Relaxed surfaces of AsHf2N4Zr2Br2 (R-3m)

Miller indices refer to the conventional cell with roughly a = 3.6 Å, c = 50.6 Å. A slab's termination, or an adsorbate's site, needn't be the most stable one. Unless it was free, the lattice is the bulk crystal's, which may come from another functional.

A (0001) slab (1 As, 2 Br, 2 Hf, 4 N and 2 Zr atoms), relaxed in r2SCAN+D4:
11
Lattice="3.5905 0 0 -1.7952 3.1094 0 0 0 28.5306" pbc="T T F"
Br 0 0 7.502
Zr 0 2.073 9.496
N 1.795 1.036 9.948
N 0 2.073 11.694
Hf 1.795 1.036 12.116
As 0 0 14.265
Hf 0 2.073 16.415
N 1.795 1.036 16.837
N 0 2.073 18.583
Zr 1.795 1.036 19.035
Br 0 0 21.029
